Relaxed structures: P63mc ZnO(11-20) on Pmc21 InGaN2(100) [wurtzite (11-20)]

1 cell of ZnO(11-20) on 1 of InGaN2(100), with [0001] along [001]; the film is strained by +4.8% and +4.5% in the plane and −4.6% along its normal. The learned potential PET-MAD placed the film on the substrate, for up to three pairs of terminations. DFT then relaxed up to 6 Å on each side of the interface, with the rest of the substrate held and the rest of the film rigid, and the same atoms of each slab alone.

The interface (14 Ga, 14 In, 28 N, 28 O and 28 Zn atoms), relaxed in r2SCAN+rVV10:
112
Lattice="5.4497 0 0 0 5.8485 0 0 0 57.6" pbc="T T F"
N 1.891 2.066 7.11
N 4.616 3.784 7.106
Ga 0.09 2.215 7.433
Ga 2.816 3.635 7.433
In 2.705 0.974 8.745
In 5.43 4.876 8.743
N 4.872 1.088 8.85
N 2.149 4.763 8.85
Ga 0.01 2.002 10.523
N 1.956 2.067 10.472
Ga 2.736 3.847 10.523
N 4.682 3.783 10.47
In 2.726 1.012 12.158
N 4.896 1.078 12.158
In 0.001 4.837 12.158
N 2.172 4.771 12.158
Ga 0.007 1.987 13.828
N 1.951 2.085 13.828
N 4.676 3.763 13.828
Ga 2.732 3.862 13.828
In 2.726 1.012 15.499
N 4.896 1.078 15.499
In 0.001 4.837 15.499
N 2.172 4.771 15.499
Ga 0.007 1.987 17.169
N 1.951 2.085 17.169
N 4.676 3.763 17.169
Ga 2.732 3.862 17.169
In 2.726 1.012 18.84
N 4.896 1.078 18.84
In 0.001 4.837 18.84
N 2.172 4.771 18.84
Ga 0.007 1.987 20.511
N 1.951 2.085 20.511
N 4.676 3.763 20.511
Ga 2.732 3.862 20.511
In 2.726 1.012 22.181
N 4.896 1.078 22.181
In 0.001 4.837 22.181
N 2.172 4.771 22.181
Ga 0.007 1.987 23.852
N 1.951 2.085 23.852
N 4.676 3.763 23.852
Ga 2.732 3.862 23.852
In 2.724 1.016 25.524
N 4.894 1.073 25.505
N 2.17 4.775 25.505
In 5.449 4.832 25.524
Ga 0.001 1.977 27.17
N 1.945 2.096 27.205
N 4.669 3.752 27.205
Ga 2.726 3.871 27.17
In 2.743 0.999 28.844
N 4.884 1.056 28.793
In 0.018 4.847 28.845
N 2.159 4.79 28.794
Zn 0.016 1.947 30.465
Zn 2.741 3.898 30.465
O 2.055 2.003 30.593
O 4.779 3.842 30.593
Zn 2.784 0.936 32.107
O 4.793 0.924 32.06
Zn 0.059 4.907 32.107
O 2.068 4.92 32.06
Zn 0.052 1.979 33.596
O 2.062 1.999 33.623
O 4.787 3.845 33.623
Zn 2.777 3.864 33.595
Zn 2.777 0.938 35.15
O 4.789 0.923 35.14
O 2.064 4.92 35.14
Zn 0.052 4.904 35.15
Zn 0.045 1.976 36.679
O 2.061 1.995 36.678
O 4.786 3.848 36.68
Zn 2.77 3.867 36.678
Zn 2.77 0.943 38.221
O 4.786 0.924 38.222
Zn 0.045 4.9 38.221
O 2.061 4.919 38.22
Zn 0.045 1.976 39.763
O 2.061 1.995 39.763
O 4.786 3.848 39.764
Zn 2.77 3.867 39.763
Zn 2.77 0.943 41.305
O 4.786 0.924 41.306
Zn 0.045 4.9 41.306
O 2.061 4.919 41.305
Zn 0.045 1.976 42.848
O 2.061 1.995 42.847
O 4.786 3.848 42.849
Zn 2.77 3.867 42.847
Zn 2.77 0.943 44.389
O 4.786 0.924 44.391
Zn 0.045 4.9 44.39
O 2.061 4.919 44.389
Zn 0.045 1.976 45.932
O 2.061 1.995 45.931
O 4.786 3.848 45.933
Zn 2.77 3.867 45.932
Zn 2.782 0.93 47.437
Zn 0.058 4.914 47.437
O 4.798 0.936 47.472
O 2.072 4.909 47.471
O 2.07 1.976 49.028
O 4.795 3.871 49.028
Zn 0.057 2.016 49.071
Zn 2.782 3.83 49.072
Zn 2.925 0.709 50.264
Zn 0.198 5.142 50.261
O 4.76 0.927 50.5
O 2.034 4.925 50.496

The strained slab of P63mc ZnO(11-20) alone (28 O and 28 Zn atoms), relaxed in r2SCAN+rVV10:
56
Lattice="5.4497 0 0 0 5.8485 0 0 0 33.6" pbc="T T F"
O 2.02 1.998 6.838
O 4.744 3.847 6.838
Zn 0.184 2.214 7.075
Zn 2.909 3.63 7.077
Zn 2.765 0.905 8.264
O 4.779 0.946 8.309
Zn 0.04 4.939 8.262
O 2.054 4.9 8.311
Zn 0.04 1.986 9.902
O 2.057 1.986 9.863
Zn 2.764 3.854 9.902
O 4.783 3.859 9.862
Zn 2.758 0.942 11.398
O 4.774 0.918 11.409
Zn 0.033 4.899 11.398
O 2.05 4.925 11.409
Zn 0.036 1.976 12.941
O 2.053 1.995 12.94
O 4.777 3.848 12.942
Zn 2.762 3.867 12.941
Zn 2.762 0.943 14.483
O 4.777 0.924 14.484
Zn 0.036 4.9 14.483
O 2.053 4.919 14.483
Zn 0.036 1.976 16.026
O 2.053 1.995 16.025
O 4.777 3.848 16.026
Zn 2.762 3.867 16.025
Zn 2.762 0.943 17.567
O 4.777 0.924 17.569
Zn 0.036 4.9 17.568
O 2.053 4.919 17.567
Zn 0.036 1.976 19.11
O 2.053 1.995 19.109
O 4.777 3.848 19.111
Zn 2.762 3.867 19.109
Zn 2.762 0.943 20.652
O 4.777 0.924 20.653
Zn 0.036 4.9 20.652
O 2.053 4.919 20.651
Zn 0.036 1.976 22.195
O 2.053 1.995 22.194
O 4.777 3.848 22.195
Zn 2.762 3.867 22.194
Zn 2.773 0.93 23.699
O 4.789 0.936 23.735
Zn 0.049 4.914 23.699
O 2.064 4.909 23.733
Zn 0.049 2.016 25.334
O 2.061 1.976 25.29
Zn 2.774 3.83 25.335
O 4.787 3.871 25.291
Zn 2.916 0.709 26.527
Zn 0.189 5.142 26.523
O 4.751 0.926 26.762
O 2.025 4.925 26.759

The interface (14 Ga, 14 In, 28 N, 28 O and 28 Zn atoms), relaxed in r2SCAN+rVV10:
112
Lattice="5.4497 0 0 0 5.8485 0 0 0 57.6" pbc="T T F"
N 4.89 1.085 7.223
N 2.165 4.765 7.223
In 2.839 0.889 7.331
In 0.112 4.96 7.328
Ga 0.002 1.978 8.84
N 1.946 2.096 8.833
N 4.671 3.754 8.831
Ga 2.727 3.872 8.84
In 2.729 1.014 10.54
N 4.904 1.08 10.539
In 0.004 4.834 10.539
N 2.178 4.769 10.54
Ga 0.007 1.987 12.2
N 1.951 2.085 12.2
N 4.676 3.763 12.2
Ga 2.732 3.862 12.2
In 2.726 1.012 13.87
N 4.896 1.078 13.87
In 0.001 4.837 13.87
N 2.172 4.771 13.87
Ga 0.007 1.987 15.541
N 1.951 2.085 15.541
N 4.676 3.763 15.541
Ga 2.732 3.862 15.541
In 2.726 1.012 17.212
N 4.896 1.078 17.212
In 0.001 4.837 17.212
N 2.172 4.771 17.212
Ga 0.007 1.987 18.882
N 1.951 2.085 18.882
N 4.676 3.763 18.882
Ga 2.732 3.862 18.882
In 2.726 1.012 20.553
N 4.896 1.078 20.553
In 0.001 4.837 20.553
N 2.172 4.771 20.553
Ga 0.007 1.987 22.223
N 1.951 2.085 22.223
N 4.676 3.763 22.223
Ga 2.732 3.862 22.223
In 2.726 1.012 23.894
N 4.896 1.078 23.894
In 0.001 4.837 23.894
N 2.172 4.771 23.894
Ga 0.006 1.989 25.549
Ga 2.731 3.859 25.549
N 1.95 2.084 25.567
N 4.675 3.764 25.567
In 2.717 1.012 27.25
N 4.889 1.075 27.205
N 2.164 4.773 27.205
In 5.442 4.835 27.25
Ga 0.015 2.007 28.829
Ga 2.74 3.839 28.829
N 1.947 2.08 28.941
N 4.672 3.766 28.941
O 4.818 0.957 30.344
O 2.093 4.889 30.345
Zn 2.737 0.988 30.391
Zn 0.012 4.857 30.392
Zn 0.074 1.987 31.942
Zn 2.799 3.857 31.941
O 2.086 1.989 31.994
O 4.811 3.855 31.994
Zn 2.811 0.935 33.503
O 4.822 0.926 33.477
Zn 0.086 4.908 33.503
O 2.097 4.917 33.476
Zn 0.083 1.979 35.02
O 2.094 1.998 35.033
O 4.819 3.846 35.034
Zn 2.808 3.864 35.02
Zn 2.809 0.943 36.559
O 4.825 0.924 36.561
Zn 0.084 4.901 36.56
O 2.1 4.92 36.559
Zn 0.084 1.976 38.102
O 2.1 1.996 38.101
O 4.825 3.849 38.103
Zn 2.809 3.868 38.101
Zn 2.809 0.943 39.644
O 4.825 0.924 39.645
Zn 0.084 4.901 39.644
O 2.1 4.92 39.643
Zn 0.084 1.976 41.186
O 2.1 1.996 41.186
O 4.825 3.849 41.187
Zn 2.809 3.868 41.186
Zn 2.809 0.943 42.728
O 4.825 0.924 42.729
Zn 0.084 4.901 42.729
O 2.1 4.92 42.728
Zn 0.084 1.976 44.271
O 2.1 1.996 44.27
O 4.825 3.849 44.272
Zn 2.809 3.868 44.27
Zn 2.809 0.943 45.812
O 4.825 0.924 45.814
Zn 0.084 4.901 45.813
O 2.1 4.92 45.812
Zn 0.097 1.99 47.317
Zn 2.821 3.855 47.318
O 2.111 1.986 47.351
O 4.836 3.861 47.353
O 4.834 0.947 48.909
O 2.109 4.901 48.908
Zn 2.821 0.906 48.953
Zn 0.096 4.941 48.952
Zn 0.237 2.218 50.142
Zn 2.964 3.633 50.145
O 2.073 2.002 50.377
O 4.799 3.851 50.38
